Relaxed point defects in MgS (Fm-3m)

Each is one defect in a periodic cell, named by the atoms that it adds and removes. Nearby atoms may have rearranged, and its site needn't be the most stable one. Unless it was free, the lattice is the bulk crystal's, which may come from another functional.

Cu in place of one Mg atom (CuMg26S27, charge +1), loosely relaxed in r2SCAN:
54
Lattice="-7.8056 0 7.8056 0 7.8056 7.8056 -7.8056 7.8056 0" pbc="T T T"
Mg -5.19 2.61 2.602
S -2.587 2.6 2.601
Mg -7.804 5.243 2.645
S -5.209 5.214 2.599
Mg -2.608 5.198 2.602
Mg -10.358 7.804 2.642
Mg -5.238 7.806 2.64
Mg -7.801 10.367 2.646
S -7.79 7.804 2.796
S -5.214 2.6 5.196
Mg -2.61 2.611 5.195
Mg -5.195 5.198 5.194
S -2.595 5.216 5.198
S -7.804 5.155 5.272
S -10.456 7.805 5.263
Mg -7.802 7.805 5.258
S -5.145 7.805 5.274
S -7.801 10.454 5.269
S -7.804 2.37 7.803
Mg -5.2 2.6 7.801
Mg -13.003 5.204 7.798
S -10.408 5.202 7.799
S -5.195 5.201 7.802
Mg -2.599 5.206 7.804
Mg -7.803 5.259 7.8
S -13.283 7.806 7.779
Mg -10.319 7.804 7.802
S -7.804 7.806 7.802
Mg -5.286 7.806 7.8
S -2.327 7.807 7.823
S -10.411 10.409 7.798
Mg -7.804 10.351 7.8
S -5.198 10.408 7.805
S -7.802 13.243 7.8
S -7.805 5.158 10.331
S -10.457 7.805 10.328
Mg -7.804 7.805 10.345
S -5.152 7.806 10.339
S -7.804 10.452 10.33
S -13.014 10.398 10.405
Mg -10.413 10.411 10.407
Mg -12.997 13.001 10.404
S -10.395 13.009 10.41
S -7.816 7.808 12.803
Mg -7.807 5.246 12.957
Mg -10.366 7.807 12.962
Mg -5.25 7.806 12.959
Mg -12.998 10.412 13
S -10.397 10.397 13
Mg -7.805 10.366 12.957
S -13.02 13.011 12.997
Mg -10.417 13 13.002
Cu -7.805 7.807 15.604
Mg -10.41 10.408 15.606

Cu in place of one Mg atom (CuMg26S27, atomic moments summing to 0.8 μB), loosely relaxed in r2SCAN:
54
Lattice="-7.8056 0 7.8056 0 7.8056 7.8056 -7.8056 7.8056 0" pbc="T T T"
Mg -5.198 2.605 2.599
S -2.594 2.602 2.603
Mg -7.801 5.238 2.607
S -5.201 5.209 2.598
Mg -10.369 7.805 2.609
Mg -5.237 7.805 2.607
Mg -7.801 10.373 2.607
S -7.795 7.804 2.739
S -5.208 2.603 5.195
Mg -2.603 2.605 5.198
S -7.804 5.174 5.237
Mg -5.202 5.204 5.195
S -2.601 5.209 5.199
S -10.434 7.805 5.233
Mg -7.8 7.805 5.238
S -5.163 7.806 5.244
S -7.804 10.436 5.235
S -7.803 2.488 7.801
Mg -10.394 2.592 7.803
Mg -5.214 2.592 7.8
S -10.412 5.203 7.801
Mg -7.804 5.212 7.8
S -5.194 5.203 7.801
S -13.149 7.806 7.791
Mg -10.387 7.805 7.799
S -7.803 7.806 7.802
Mg -5.219 7.806 7.801
S -2.457 7.805 7.81
S -10.413 10.408 7.8
Mg -7.803 10.4 7.8
S -5.195 10.408 7.802
Mg -10.393 13.019 7.803
S -7.804 13.123 7.799
Mg -10.405 5.203 10.407
S -7.803 5.175 10.365
S -10.444 7.805 10.356
Mg -7.806 7.806 10.365
S -5.173 7.806 10.368
S -13.006 10.402 10.404
Mg -10.405 10.407 10.406
S -7.802 10.436 10.363
Mg -13.004 13.006 10.403
S -10.399 13.008 10.408
S -7.812 7.807 12.863
Mg -7.807 5.238 12.993
Mg -10.37 7.806 12.993
Mg -5.238 7.806 12.992
Mg -13.007 10.407 13.002
S -10.406 10.403 13.004
Mg -7.807 10.374 12.993
S -13.013 13.008 12.999
Mg -10.408 13.006 13.004
Cu -7.802 7.806 15.606
Mg -13.019 13.019 15.605

Cu in place of one Mg atom (CuMg63S64, charge -1), relaxed in r2SCAN:
128
Lattice="-10.4075 0 10.4075 0 10.4075 10.4075 -10.4075 10.4075 0" pbc="T T T"
Mg -2.548 2.548 0.005
Mg -5.199 5.2 0.005
Mg -7.811 7.811 0.016
Mg -2.549 0.004 2.55
Mg -0.004 2.548 2.549
S -2.609 2.61 2.61
Mg -7.811 5.209 2.604
S -5.206 5.206 2.609
S -7.806 7.806 2.605
Mg -5.208 7.811 2.604
Mg -10.415 7.86 2.594
Mg -7.86 10.415 2.595
S -10.407 10.408 2.674
Mg -5.2 0.004 5.2
Mg -7.811 2.603 5.209
S -5.206 2.608 5.207
Mg -10.412 5.206 5.206
S -7.806 5.205 5.207
Mg -5.205 5.205 5.206
S -2.608 5.206 5.207
Mg -0.004 5.2 5.2
Mg -13.008 7.813 5.204
S -10.408 7.796 5.213
Mg -7.811 7.811 5.205
S -5.205 7.806 5.207
Mg -2.603 7.811 5.209
S -13.025 10.408 5.21
Mg -10.413 10.413 5.181
S -7.796 10.408 5.212
Mg -5.205 10.412 5.206
Mg -13.005 13.005 5.201
S -10.408 13.024 5.21
Mg -7.813 13.008 5.204
Mg -7.811 0.013 7.812
S -7.807 2.602 7.808
Mg -5.209 2.603 7.812
Mg -13.008 5.203 7.814
S -10.408 5.211 7.797
Mg -7.811 5.204 7.812
S -5.206 5.205 7.807
Mg -2.603 5.209 7.812
Mg -15.615 7.808 7.809
S -13.014 7.808 7.808
Mg -10.41 7.802 7.803
S -7.806 7.807 7.807
Mg -5.204 7.811 7.812
S -2.603 7.806 7.807
Mg -0.015 7.811 7.811
S -15.612 10.408 7.803
Mg -13.011 10.41 7.799
S -10.408 10.408 7.802
Mg -7.802 10.41 7.803
S -5.211 10.408 7.797
S -13.013 13.013 7.809
Mg -10.41 13.012 7.799
S -7.808 13.014 7.808
Mg -5.203 13.008 7.814
S -10.408 15.613 7.804
Mg -7.808 15.615 7.809
Mg -10.416 2.594 7.859
Mg -2.595 10.415 7.86
Mg -7.858 2.593 10.416
S -10.407 2.67 10.408
S -13.023 5.209 10.409
Mg -10.412 5.179 10.413
S -7.796 5.211 10.409
Mg -5.205 5.206 10.413
S -15.611 7.803 10.409
Mg -13.01 7.798 10.41
S -10.407 7.801 10.408
Mg -7.802 7.802 10.41
S -5.212 7.796 10.409
Mg -2.593 7.86 10.416
S -18.154 10.429 10.436
Mg -15.6 10.408 10.408
S -13.01 10.408 10.408
Mg -10.406 10.406 10.406
S -7.801 10.408 10.408
Mg -5.179 10.413 10.414
S -2.672 10.407 10.408
S -15.613 13.015 10.409
Mg -13.016 13.017 10.411
S -10.407 13.011 10.408
Mg -7.798 13.012 10.41
S -5.209 13.024 10.409
S -13.014 15.614 10.409
Mg -10.408 15.603 10.408
S -7.803 15.613 10.409
S -10.429 18.159 10.431
Mg -13.005 5.201 13.005
S -10.408 5.208 13.024
Mg -7.813 5.203 13.009
S -13.012 7.809 13.013
Mg -10.41 7.798 13.011
S -7.807 7.808 13.014
Mg -5.203 7.813 13.009
S -15.614 10.409 13.014
Mg -13.017 10.41 13.018
S -10.407 10.408 13.01
Mg -7.798 10.41 13.011
S -5.209 10.408 13.025
S -18.212 13.02 13.021
Mg -15.618 13.007 13.008
S -13.012 13.012 13.012
Mg -10.41 13.018 13.017
S -7.808 13.013 13.013
Mg -5.2 13.005 13.006
S -15.613 15.612 13.016
Mg -13.007 15.619 13.008
S -10.408 15.615 13.015
S -13.02 18.212 13.02
S -10.408 7.803 15.611
Mg -7.808 7.808 15.616
S -13.013 10.409 15.614
Mg -10.407 10.408 15.598
S -7.803 10.408 15.613
S -15.613 13.016 15.613
Mg -13.007 13.007 15.619
S -10.408 13.015 15.614
S -18.214 15.616 15.616
Mg -15.613 15.613 15.614
S -13.016 15.613 15.614
S -15.615 18.214 15.616
S -10.436 10.432 18.151
S -13.02 13.02 18.212
S -15.616 15.616 18.214
S -18.221 18.222 18.222
Cu -20.317 20.328 20.308
